Relaxed structures from a DFT study of interstitial H in amorphous In-Ga-Zn oxide (In:Ga:Zn = 3:2:1)

They can include metastable forms and reference structures, such as a clean host or a free molecule. Learned potentials proposed many of the starting structures, and made any amorphous part.

A periodic cell (Ga24HIn36O102Zn12, charge -1), relaxed in r2SCAN:
175
Lattice="13.0773 0 0 0 13.0773 0 0 0 13.0773" pbc="T T T"
In 1.558 0.644 0.014
O 7.267 1.115 0.013
In 3.18 10.847 0.101
In 1.054 3.92 0.301
O 5.287 6.689 0.567
In 10.554 9.386 0.551
O 0.867 10.466 0.557
Ga 11.758 1.279 0.679
In 8.65 12.714 0.793
In 8.954 5.131 0.911
O 12.584 8.2 0.943
O 2.913 4.8 1.072
O 3.144 8.982 1.165
O 1.894 2.216 1.341
O 7.559 11.052 1.345
O 4.871 1.467 1.44
O 2.66 12.438 1.356
O 13.042 0.175 1.46
Zn 7.69 8.464 1.516
In 6.786 2.466 1.622
Ga 1.251 8.757 1.599
O 5.389 4.041 1.839
O 11.32 2.417 2.074
O 0.209 4.583 2.087
O 10.459 5.823 2.132
O 10.923 10.883 2.06
In 12.387 6.462 2.219
O 7.864 6.578 2.15
In 3.603 2.952 2.332
O 8.501 3.561 2.285
In 12.922 11.349 2.285
Zn 4.277 12.901 2.322
O 9.54 8.652 2.439
In 5.947 5.939 2.508
O 1.372 7.059 2.46
O 6.077 9.151 2.473
O 9.018 0.584 2.572
Ga 2.657 5.77 2.64
Ga 4.3 8.629 2.639
Ga 9.662 2.263 2.843
Zn 1.359 0.806 2.917
Ga 12.586 3.3 3.145
O 4.147 6.83 3.182
O 0.773 9.677 3.157
Ga 6.788 10.823 3.171
O 5.854 12.455 3.289
Ga 10.014 10.092 3.511
O 3.216 1.042 3.6
In 9.48 6.854 3.733
O 6.674 2.207 3.794
O 2.929 4.327 3.881
O 0.611 2.174 4.02
O 8.551 11.077 4.002
O 3.659 9.548 4.099
O 0.681 12.264 4.093
O 11.815 7.043 4.214
O 6.304 5.149 4.431
Zn 9.247 12.957 4.388
Ga 6.275 0.625 4.601
O 11.735 3.922 4.601
Zn 12.82 8.688 4.606
Zn 2.014 10.577 4.577
O 9.426 2.251 4.656
In 7.844 3.761 4.751
O 11.191 9.783 4.876
O 6.229 10.445 5.028
Zn 1.759 3.319 5.101
O 9.265 5.328 5.173
Ga 3.3 0.503 5.333
O 8.737 8.215 5.339
O 10.923 13.029 5.34
Ga 4.865 9.356 5.512
Ga 12.749 12.77 5.531
In 4.717 5.752 5.561
O 5.678 7.681 5.679
O 7.688 13.07 5.683
In 11.841 5.55 5.822
O 2.901 11.889 5.847
O 4.988 0.946 5.883
In 11.078 2.306 5.905
O 1.065 9.419 5.884
Zn 7.736 10.956 6.044
O 2.929 6.424 6.157
O 2.483 1.806 6.424
Ga 7.314 7.894 6.48
O 12.765 1.251 6.602
In 10.29 8.941 6.593
O 0.925 3.8 6.813
O 0.241 6.584 6.806
Zn 2.364 8.112 6.78
O 8.004 3.324 6.889
O 3.861 9.479 7.088
O 9.363 10.829 7.13
O 12.678 11.696 7.056
O 10.992 3.905 7.249
O 4.913 4.327 7.196
O 10.772 6.927 7.241
Zn 1.72 5.431 7.34
In 7.933 1.179 7.387
In 9.366 5.239 7.377
Ga 0.494 10.13 7.526
Ga 3.496 11.398 7.537
O 10.014 1.239 7.632
Ga 0.954 2.131 7.588
In 4.214 2.214 7.565
O 7.731 6.472 7.618
O 7.172 9.344 7.641
In 10.775 12.353 7.637
O 11.889 9.249 8.001
Zn 6.608 3.703 8.105
Ga 12.517 7.428 8.233
O 5.216 11.322 8.245
O 6.101 1.674 8.313
O 1.206 8.499 8.385
O 3.665 0.203 8.554
O 1.919 11.063 8.578
O 5.398 7.202 8.939
O 7.668 12.696 8.867
O 2.396 5.954 9.024
In 5.422 9.321 8.956
Ga 5.607 12.964 8.979
In 8.386 10.647 9.137
In 10.369 2.7 9.151
In 4.359 5.314 9.158
O 0.95 1.411 9.3
O 3.618 3.244 9.271
Ga 7.048 6.567 9.326
O 9.675 4.784 9.478
O 10.457 11.546 9.576
O 6.501 4.771 9.672
O 9.536 8.97 9.786
O 12.456 6.725 9.943
Zn 11.285 9.768 9.893
In 2.096 12.77 9.948
O 12.154 3.362 10.026
O 8.453 2.453 10.089
In 2.043 9.245 10.124
O 11.078 0.918 10.361
O 6.861 10.01 10.415
O 4.04 9.08 10.536
Ga 12.721 1.708 10.711
O 5.824 0.154 10.762
O 13.023 9.554 10.783
In 7.799 0.724 10.895
In 11.411 5.118 10.863
In 1.803 5.707 10.943
O 7.947 6.706 10.895
Ga 3.317 2.687 10.959
In 8.185 4.375 11.033
O 4.02 5.783 11.296
Ga 9.028 8.112 11.31
Ga 10.531 12.439 11.325
O 2.168 11.043 11.36
O 3.004 0.894 11.535
O 1.887 3.682 11.482
O 0.374 12.864 11.453
O 1.899 7.718 11.747
O 8.639 12.067 11.719
In 12.782 7.699 11.919
O 4.804 2.856 12.01
Ga 0.176 11.021 11.964
O 9.946 4.635 12.239
In 4.214 7.744 12.173
O 10.68 7.826 12.161
O 11.354 10.971 12.236
O 0.027 5.554 12.256
In 6.74 10.515 12.435
In 5.063 0.756 12.562
O 12.911 2.16 12.579
H 5.483 9.098 12.741
O 8.44 9.056 12.837
O 7.233 4.349 12.905
In 5.062 4.735 12.861
O 10.389 0.441 12.985
O 5.045 11.73 13.047

A periodic cell (Ga24HIn36O102Zn12, charge -1), relaxed in HSE06:
175
Lattice="13.0773 0 0 0 13.0773 0 0 0 13.0773" pbc="T T T"
In 1.562 0.64 0.013
O 7.25 1.135 0.029
In 3.187 10.846 0.089
In 1.049 3.918 0.293
In 10.553 9.393 0.55
O 5.279 6.681 0.56
O 0.858 10.465 0.558
Ga 11.766 1.278 0.683
In 8.634 12.746 0.776
In 8.959 5.125 0.909
O 12.602 8.176 0.935
O 2.888 4.801 1.081
O 3.138 8.998 1.168
O 1.886 2.215 1.324
O 7.548 11.092 1.325
O 2.671 12.431 1.325
O 13.049 0.17 1.459
O 4.854 1.47 1.45
Zn 7.684 8.43 1.521
Ga 1.25 8.751 1.603
In 6.766 2.443 1.656
O 5.393 4.034 1.809
O 0.147 4.584 2.039
O 11.314 2.404 2.081
O 10.443 5.845 2.13
O 10.953 10.839 2.066
O 8.495 3.534 2.234
In 12.376 6.468 2.224
O 7.844 6.552 2.166
In 3.581 2.974 2.291
In 12.934 11.347 2.279
Zn 4.251 12.919 2.344
O 9.529 8.64 2.443
In 5.93 5.915 2.512
O 1.364 7.055 2.475
O 6.077 9.172 2.451
O 9.019 0.578 2.567
Ga 2.659 5.779 2.642
Ga 4.305 8.637 2.629
Ga 9.649 2.258 2.833
Zn 1.332 0.822 2.923
Ga 12.561 3.322 3.137
O 4.153 6.84 3.155
O 0.781 9.682 3.154
Ga 6.791 10.832 3.156
O 5.839 12.451 3.302
Ga 10.012 10.074 3.507
O 3.187 1.036 3.608
In 9.469 6.844 3.736
O 6.702 2.193 3.803
O 2.911 4.317 3.85
O 0.597 2.206 4
O 8.557 11.072 3.983
O 3.675 9.544 4.099
O 0.652 12.266 4.094
O 11.821 7.034 4.216
O 6.26 5.105 4.428
Zn 9.245 12.953 4.379
Ga 6.27 0.619 4.607
O 9.44 2.274 4.644
O 11.743 3.944 4.611
Zn 12.821 8.696 4.595
Zn 2.023 10.565 4.589
In 7.83 3.754 4.774
O 11.182 9.767 4.875
O 6.247 10.427 5.018
Zn 1.76 3.313 5.093
O 9.216 5.33 5.166
Ga 3.295 0.503 5.338
O 8.748 8.213 5.355
O 10.903 13.02 5.361
Ga 4.879 9.351 5.51
Ga 12.725 12.762 5.533
In 4.748 5.76 5.613
O 5.699 7.678 5.689
O 7.687 13.072 5.681
In 11.867 5.56 5.83
O 4.98 0.958 5.872
In 11.072 2.32 5.903
O 1.06 9.419 5.894
O 2.908 11.889 5.853
Zn 7.752 10.954 6.024
O 2.955 6.423 6.173
O 2.489 1.799 6.437
Ga 7.327 7.907 6.497
O 12.76 1.262 6.572
In 10.301 8.939 6.591
O 0.948 3.791 6.818
O 0.25 6.574 6.831
Zn 2.369 8.115 6.789
O 8 3.308 6.891
O 3.869 9.481 7.075
O 9.362 10.815 7.134
O 12.662 11.698 7.061
O 10.986 3.909 7.235
O 4.917 4.326 7.219
O 10.782 6.925 7.217
In 7.934 1.167 7.383
In 9.377 5.244 7.364
Zn 1.737 5.425 7.351
Ga 0.492 10.135 7.532
Ga 3.49 11.383 7.542
O 10.009 1.235 7.64
Ga 0.948 2.119 7.577
In 4.208 2.204 7.582
O 7.753 6.478 7.619
In 10.759 12.345 7.633
O 7.165 9.343 7.666
O 11.891 9.245 8.001
Zn 6.608 3.679 8.122
Ga 12.521 7.435 8.239
O 6.101 1.66 8.288
O 5.185 11.309 8.293
O 1.21 8.508 8.398
O 3.666 0.203 8.561
O 1.914 11.071 8.578
O 5.412 7.199 8.944
O 7.653 12.694 8.862
O 2.411 5.92 9.044
In 5.432 9.318 8.987
Ga 5.601 12.96 8.988
In 8.38 10.654 9.144
In 10.363 2.691 9.151
In 4.377 5.311 9.17
O 0.943 1.398 9.289
O 3.665 3.236 9.295
Ga 7.061 6.566 9.318
O 9.689 4.771 9.459
O 10.448 11.559 9.568
O 6.522 4.776 9.672
O 9.527 8.998 9.803
O 12.407 6.746 9.943
Zn 11.283 9.784 9.9
O 12.143 3.347 10.016
In 2.102 12.771 9.953
O 8.468 2.462 10.111
In 2.04 9.241 10.138
O 11.082 0.918 10.372
O 6.86 10.038 10.434
O 4.032 9.047 10.535
Ga 12.723 1.7 10.707
O 5.818 0.224 10.755
In 11.428 5.104 10.84
O 13.026 9.549 10.797
In 7.786 0.744 10.889
O 7.973 6.722 10.871
Ga 3.33 2.686 10.975
In 8.219 4.401 11.018
In 1.837 5.697 10.96
O 4.043 5.775 11.298
Ga 9.034 8.126 11.317
Ga 10.526 12.449 11.327
O 2.177 11.033 11.356
O 3.003 0.896 11.538
O 1.901 3.682 11.491
O 0.395 12.855 11.456
O 1.902 7.703 11.74
O 8.643 12.117 11.71
In 12.782 7.687 11.913
O 4.796 2.854 12.045
Ga 0.174 11.018 11.969
O 9.962 4.69 12.227
O 0.043 5.548 12.214
In 4.211 7.728 12.171
O 10.69 7.874 12.165
O 11.351 10.979 12.224
In 6.726 10.498 12.456
In 5.062 0.755 12.574
O 12.912 2.151 12.572
In 5.122 4.739 12.835
H 5.46 9.097 12.759
O 8.433 9.053 12.849
O 7.26 4.405 12.864
O 10.398 0.435 13.003
O 5.041 11.73 12.999

A periodic cell (Ga24HIn36O102Zn12, charge -1), relaxed in r2SCAN:
175
Lattice="13.0773 0 0 0 13.0773 0 0 0 13.0773" pbc="T T T"
O 7.29 1.132 0.009
In 1.069 3.952 0.301
O 5.424 6.678 0.405
O 0.864 10.448 0.543
In 10.573 9.377 0.572
Ga 11.786 1.28 0.69
O 4.106 9.148 0.729
In 8.694 12.774 0.82
In 8.933 5.112 0.92
H 2.248 8.023 0.913
O 12.469 8.091 1.038
O 2.813 4.906 1.181
O 1.925 2.234 1.316
O 2.749 12.428 1.257
O 4.868 1.481 1.437
O 7.629 11.096 1.354
O 0.01 0.184 1.461
Zn 7.749 8.444 1.522
In 6.771 2.45 1.647
O 5.382 4.061 1.741
Ga 1.098 8.554 1.747
O 0.091 4.529 2.032
O 11.305 2.347 2.121
O 7.838 6.559 2.143
O 10.95 10.881 2.067
O 10.369 5.739 2.227
In 12.967 11.333 2.243
In 3.6 3.022 2.3
O 8.469 3.546 2.294
Zn 4.289 12.912 2.33
In 5.893 5.958 2.442
In 12.273 6.37 2.36
O 9.57 8.636 2.457
Ga 4.451 8.725 2.501
O 8.965 0.612 2.613
O 6.268 9.124 2.6
Ga 2.576 5.84 2.774
Zn 1.366 0.821 2.91
Ga 9.643 2.28 2.88
O 4.126 6.936 3.034
O 1.146 6.968 2.981
Ga 12.569 3.268 3.156
O 0.749 9.658 3.174
Ga 6.856 10.839 3.193
O 5.889 12.458 3.269
Ga 10.065 10.078 3.524
O 3.216 1.027 3.586
O 6.626 2.217 3.818
In 9.402 6.847 3.784
O 2.992 4.346 3.93
O 0.639 2.189 4.019
O 3.722 9.617 3.959
O 8.6 11.068 4.022
O 0.697 12.257 4.071
O 11.649 7.035 4.318
O 6.26 5.143 4.365
Zn 9.257 12.954 4.4
Ga 6.276 0.612 4.606
O 11.709 3.911 4.601
Zn 12.836 8.602 4.634
Zn 2.034 10.55 4.55
O 9.398 2.256 4.689
In 7.796 3.759 4.773
O 11.225 9.771 4.899
Zn 1.793 3.322 5.095
O 6.238 10.489 5.062
O 9.186 5.318 5.213
Ga 3.291 0.49 5.32
O 10.936 13.023 5.334
O 8.714 8.225 5.39
Ga 4.871 9.36 5.438
Ga 12.763 12.746 5.514
In 4.742 5.734 5.574
O 5.679 7.686 5.675
O 7.696 13.068 5.685
O 2.896 11.876 5.834
O 4.981 0.908 5.885
In 11.075 2.283 5.903
In 11.829 5.516 5.865
O 1.086 9.403 5.87
Zn 7.776 10.949 6.037
O 2.94 6.435 6.084
O 2.486 1.813 6.407
Ga 7.288 7.913 6.528
O 12.775 1.234 6.584
In 10.32 8.902 6.596
O 0.896 3.799 6.786
O 0.24 6.601 6.779
Zn 2.393 8.11 6.762
O 7.989 3.321 6.914
O 3.865 9.483 7.015
O 12.69 11.677 7.042
O 9.379 10.8 7.131
O 10.975 3.887 7.247
O 4.932 4.323 7.206
Zn 1.733 5.432 7.243
O 10.771 6.899 7.292
In 7.944 1.172 7.39
In 9.336 5.234 7.388
Ga 0.513 10.112 7.513
Ga 3.502 11.361 7.514
O 10.024 1.216 7.634
Ga 0.954 2.13 7.567
In 4.22 2.198 7.551
O 7.692 6.466 7.644
In 10.79 12.329 7.627
O 7.149 9.333 7.722
O 11.916 9.231 8.013
Zn 6.61 3.675 8.16
Ga 12.547 7.415 8.243
O 6.107 1.662 8.301
O 1.248 8.488 8.381
O 5.154 11.271 8.372
O 3.673 0.205 8.518
O 1.929 11.048 8.56
O 2.396 5.918 8.941
O 7.653 12.665 8.858
O 5.361 7.202 8.992
Ga 5.596 12.957 8.98
In 10.399 2.696 9.133
In 5.425 9.306 9.073
In 8.387 10.627 9.123
In 4.344 5.288 9.161
O 0.945 1.408 9.28
O 3.61 3.223 9.255
Ga 7.021 6.567 9.354
O 9.704 4.786 9.478
O 10.465 11.547 9.576
O 6.489 4.768 9.713
O 9.548 8.975 9.78
O 12.526 6.684 9.943
Zn 11.302 9.765 9.912
In 2.096 12.774 9.915
O 8.466 2.462 10.041
O 12.175 3.365 10.024
In 2.069 9.244 10.124
O 11.079 0.931 10.37
O 6.908 9.953 10.493
O 5.841 0.218 10.741
Ga 12.735 1.708 10.721
O 4.077 9.09 10.716
In 1.69 5.641 10.81
O 13.034 9.537 10.804
In 7.809 0.758 10.887
Ga 3.306 2.681 10.948
In 11.42 5.116 10.87
O 7.969 6.702 10.893
In 8.238 4.382 11.012
O 3.941 5.693 11.28
Ga 9.024 8.128 11.305
O 2.166 11.059 11.31
Ga 10.556 12.44 11.318
O 0.372 12.872 11.444
O 3.017 0.882 11.509
O 1.853 3.648 11.463
O 1.867 7.643 11.602
O 8.638 12.091 11.722
O 4.801 2.841 11.986
In 12.804 7.692 11.973
Ga 0.187 11.021 11.974
O 10.689 7.857 12.142
O 0.021 5.545 12.248
In 4.024 7.624 12.245
O 11.35 10.967 12.228
O 9.966 4.654 12.255
In 6.929 10.696 12.416
In 5.077 0.763 12.559
O 12.915 2.165 12.586
In 5.188 4.725 12.738
O 8.423 9.067 12.836
O 7.287 4.291 12.865
O 5.167 11.735 12.935
O 10.421 0.437 12.987
In 1.582 0.65 13.075
In 3.263 10.858 13.065

A periodic cell (Ga24HIn36O102Zn12, charge -1), relaxed in HSE06:
175
Lattice="13.0773 0 0 0 13.0773 0 0 0 13.0773" pbc="T T T"
O 7.281 1.16 0.027
In 1.051 3.937 0.292
O 5.41 6.675 0.414
In 10.584 9.373 0.574
O 0.811 10.444 0.562
Ga 11.799 1.271 0.699
O 4.11 9.158 0.712
In 8.682 12.817 0.82
In 8.941 5.107 0.919
H 2.268 8.058 0.926
O 12.471 8.069 1.023
O 2.781 4.897 1.177
O 2.808 12.405 1.17
O 1.92 2.222 1.296
O 7.647 11.131 1.346
O 0.027 0.175 1.463
O 4.859 1.489 1.452
Zn 7.75 8.414 1.531
In 6.752 2.45 1.673
O 5.382 4.063 1.725
Ga 1.083 8.578 1.725
O 0.034 4.526 1.986
O 11.306 2.329 2.133
O 10.963 10.843 2.073
In 3.577 3.048 2.25
O 8.475 3.52 2.243
O 10.361 5.758 2.223
O 7.823 6.535 2.159
In 12.958 11.332 2.256
Zn 4.267 12.925 2.342
In 12.268 6.374 2.354
In 5.882 5.942 2.453
O 9.565 8.62 2.462
Ga 4.452 8.73 2.483
O 8.988 0.604 2.622
O 6.265 9.149 2.567
Ga 2.574 5.848 2.76
Zn 1.33 0.838 2.925
Ga 9.637 2.277 2.878
O 4.126 6.941 3.005
O 1.138 6.963 2.952
Ga 12.547 3.292 3.152
O 0.748 9.659 3.176
Ga 6.861 10.847 3.179
O 5.883 12.457 3.272
Ga 10.056 10.059 3.522
O 3.177 0.984 3.587
O 6.665 2.209 3.822
In 9.405 6.836 3.789
O 2.974 4.335 3.89
O 0.632 2.228 4.003
O 3.732 9.607 3.951
O 8.602 11.062 4.013
O 0.657 12.26 4.077
O 11.655 7.021 4.315
O 6.223 5.109 4.372
Zn 9.258 12.947 4.401
Ga 6.273 0.61 4.605
O 11.72 3.929 4.617
Zn 12.831 8.61 4.621
Zn 2.041 10.529 4.562
O 9.412 2.283 4.684
In 7.784 3.756 4.8
O 11.211 9.753 4.898
O 6.249 10.475 5.048
Zn 1.799 3.323 5.091
O 9.146 5.321 5.211
Ga 3.284 0.48 5.324
O 8.722 8.22 5.403
Ga 4.879 9.356 5.428
O 10.913 13.013 5.368
Ga 12.737 12.738 5.526
In 4.765 5.746 5.618
O 5.693 7.685 5.68
O 7.691 13.072 5.683
O 2.897 11.868 5.841
O 4.97 0.926 5.861
In 11.068 2.299 5.91
In 11.844 5.528 5.873
O 1.073 9.401 5.883
Zn 7.785 10.949 6.016
O 2.959 6.429 6.109
O 2.491 1.8 6.415
Ga 7.297 7.922 6.539
O 12.768 1.247 6.558
In 10.325 8.901 6.596
O 0.929 3.788 6.798
O 0.241 6.586 6.81
Zn 2.392 8.113 6.769
O 7.986 3.31 6.92
O 3.863 9.486 6.99
O 9.374 10.789 7.132
O 12.672 11.681 7.058
O 10.968 3.893 7.242
O 4.931 4.325 7.225
Zn 1.742 5.43 7.27
O 10.773 6.9 7.272
In 7.942 1.16 7.386
In 9.343 5.239 7.38
Ga 0.507 10.115 7.522
Ga 3.493 11.339 7.52
O 10.014 1.213 7.647
Ga 0.95 2.116 7.557
In 4.212 2.189 7.561
O 7.707 6.471 7.645
In 10.771 12.323 7.628
O 7.139 9.331 7.739
O 11.914 9.228 8.017
Zn 6.603 3.653 8.171
O 6.105 1.647 8.263
Ga 12.543 7.422 8.252
O 1.249 8.495 8.396
O 5.114 11.254 8.43
O 3.672 0.203 8.518
O 1.92 11.054 8.563
O 7.628 12.66 8.857
O 2.407 5.888 8.973
O 5.372 7.205 9.005
Ga 5.586 12.953 8.986
In 10.389 2.688 9.136
In 5.44 9.304 9.115
In 8.384 10.625 9.114
In 4.359 5.286 9.175
O 0.935 1.392 9.27
O 3.661 3.214 9.279
Ga 7.03 6.565 9.347
O 9.712 4.775 9.463
O 10.442 11.557 9.569
O 6.505 4.772 9.711
O 9.544 8.994 9.792
O 12.477 6.704 9.946
Zn 11.298 9.783 9.927
In 2.098 12.773 9.914
O 12.157 3.342 10.021
O 8.48 2.47 10.07
In 2.059 9.235 10.141
O 11.077 0.922 10.383
O 6.922 9.972 10.501
O 5.821 0.335 10.719
Ga 12.731 1.691 10.72
O 4.067 9.076 10.728
In 1.734 5.633 10.846
O 13.038 9.533 10.82
In 7.792 0.776 10.883
In 11.436 5.1 10.85
O 7.986 6.715 10.873
Ga 3.318 2.677 10.963
In 8.264 4.407 11.003
O 3.965 5.699 11.287
Ga 9.035 8.134 11.307
O 2.172 11.05 11.309
Ga 10.545 12.444 11.323
O 3.018 0.88 11.504
O 1.866 3.645 11.471
O 0.391 12.86 11.451
O 1.867 7.633 11.61
O 8.629 12.135 11.725
O 4.779 2.852 12.037
In 12.798 7.676 11.958
Ga 0.181 11.015 11.989
O 10.697 7.891 12.143
O 9.977 4.707 12.243
O 0.033 5.535 12.212
O 11.336 10.964 12.205
In 4.021 7.62 12.257
In 6.992 10.698 12.42
In 5.087 0.776 12.573
O 12.913 2.15 12.581
In 5.229 4.737 12.722
O 7.308 4.34 12.835
O 8.427 9.06 12.846
O 5.232 11.744 12.849
O 10.433 0.421 13.01
In 3.358 10.866 12.983
In 1.596 0.628 13.074

A periodic cell (Ga24HIn36O102Zn12, charge -1), relaxed in r2SCAN:
175
Lattice="13.0773 0 0 0 13.0773 0 0 0 13.0773" pbc="T T T"
O 7.245 1.105 0.033
In 1.09 3.852 0.28
O 3.61 12.521 0.391
O 5.338 6.76 0.476
In 10.6 9.377 0.566
O 0.881 10.544 0.621
Ga 11.882 1.207 0.696
In 8.686 12.738 0.846
In 8.983 5.136 0.914
O 12.588 8.235 0.911
O 2.93 4.788 1.039
O 3.215 8.947 1.027
O 2.041 2.121 1.224
O 0.151 0.121 1.431
O 7.534 11.111 1.362
O 4.951 1.492 1.534
Zn 7.719 8.468 1.55
Ga 1.295 8.831 1.527
In 6.823 2.482 1.671
O 5.405 4.071 1.81
H 2.525 11.236 1.915
O 11.393 2.315 2.112
O 0.234 4.566 2.055
O 10.5 5.839 2.119
O 7.896 6.576 2.144
O 10.896 10.913 2.069
In 12.439 6.473 2.187
O 8.56 3.553 2.273
O 1.414 7.073 2.337
In 3.624 2.951 2.352
O 6.085 9.171 2.43
In 12.903 11.335 2.358
Zn 4.23 12.872 2.367
In 5.983 5.946 2.486
O 9.559 8.655 2.454
O 9.005 0.604 2.62
Ga 2.679 5.777 2.598
Ga 4.301 8.63 2.571
O 2.604 11.751 2.728
Ga 9.716 2.264 2.856
Zn 1.389 0.727 3.001
Ga 12.614 3.305 3.146
O 4.186 6.817 3.098
O 0.741 9.613 3.139
Ga 6.779 10.835 3.187
O 5.88 12.478 3.314
Ga 10.016 10.102 3.529
O 3.253 1.135 3.638
In 9.541 6.845 3.747
O 6.697 2.232 3.834
O 2.984 4.374 3.877
O 0.723 2.235 3.954
O 8.548 11.078 4.024
O 3.662 9.374 4.121
O 0.483 12.32 4.148
O 11.853 7.021 4.206
O 6.325 5.138 4.406
Zn 2.116 10.636 4.421
Zn 9.209 12.976 4.437
Ga 6.287 0.644 4.62
O 11.723 3.897 4.591
Zn 12.853 8.688 4.608
O 9.426 2.252 4.664
In 7.857 3.764 4.789
O 11.2 9.774 4.884
O 6.22 10.412 5.023
Zn 1.819 3.336 5.091
O 9.273 5.33 5.199
Ga 3.33 0.525 5.353
O 8.765 8.198 5.362
In 4.713 5.718 5.511
Ga 4.887 9.275 5.497
O 10.823 13.013 5.478
Ga 12.655 12.77 5.614
O 5.717 7.621 5.69
O 7.663 13.063 5.745
In 11.885 5.522 5.827
O 1.097 9.505 5.848
O 2.962 11.895 5.83
O 5.018 0.981 5.923
In 11.024 2.322 5.952
Zn 7.737 10.927 6.031
O 2.947 6.46 6.092
O 2.487 1.828 6.433
Ga 7.339 7.867 6.496
O 12.741 1.305 6.576
In 10.321 8.93 6.607
Zn 2.355 8.153 6.691
O 0.923 3.841 6.774
O 0.267 6.632 6.76
O 7.991 3.293 6.92
O 3.903 9.454 7.088
O 9.351 10.805 7.147
O 4.924 4.339 7.184
O 12.646 11.735 7.157
O 11.013 3.929 7.265
Zn 1.756 5.465 7.266
O 10.807 6.917 7.259
In 9.394 5.25 7.408
In 7.861 1.152 7.476
Ga 0.503 10.154 7.5
Ga 3.512 11.347 7.511
Ga 0.941 2.17 7.561
In 4.231 2.212 7.581
O 7.142 9.34 7.627
O 9.948 1.248 7.704
O 7.747 6.468 7.669
In 10.719 12.361 7.692
O 11.916 9.249 8.014
Zn 6.6 3.743 8.101
Ga 12.555 7.433 8.222
O 1.239 8.513 8.362
O 3.683 0.226 8.534
O 6.072 1.673 8.473
O 1.928 11.062 8.535
O 5.1 11.254 8.484
O 2.392 6.013 8.962
O 5.385 7.186 8.985
In 5.43 9.261 9.006
O 7.574 12.645 8.96
In 8.387 10.58 9.112
Ga 5.529 12.943 9.112
In 10.344 2.657 9.225
O 3.531 3.309 9.197
In 4.329 5.324 9.161
O 0.907 1.412 9.257
Ga 7.041 6.55 9.371
O 9.653 4.737 9.501
O 10.399 11.541 9.615
O 6.476 4.761 9.701
O 9.596 8.933 9.774
O 12.529 6.657 9.92
Zn 11.315 9.797 9.918
In 2.066 12.769 9.88
O 12.137 3.357 10.036
In 2.059 9.239 10.108
O 8.434 2.389 10.174
O 11.114 0.889 10.404
O 6.962 9.8 10.421
Ga 12.753 1.721 10.726
In 1.618 5.663 10.795
O 4.078 9.032 10.763
O 13.063 9.549 10.8
Ga 3.236 2.756 10.879
In 11.384 5.099 10.89
O 7.97 6.675 10.917
In 7.724 0.672 10.971
O 5.748 13.007 10.963
In 8.166 4.335 11.054
O 2.958 0.988 11.346
O 3.906 5.684 11.296
Ga 9.025 8.109 11.296
O 2.288 11.024 11.296
O 1.767 3.683 11.396
Ga 10.556 12.418 11.367
O 0.425 12.804 11.458
O 1.822 7.654 11.675
O 8.638 12.037 11.791
O 4.747 2.907 11.933
In 12.743 7.682 11.915
Ga 0.247 10.991 12.013
O 10.657 7.787 12.169
O 11.379 10.919 12.218
O 9.932 4.581 12.252
O 13.048 5.539 12.274
In 3.893 7.556 12.311
In 6.919 10.526 12.398
In 4.044 10.69 12.458
In 4.948 0.928 12.604
O 12.943 2.132 12.577
In 5.082 4.746 12.841
O 7.229 4.345 12.922
O 8.455 9.048 12.852
O 10.468 0.375 13.049
In 1.742 0.471 13.041
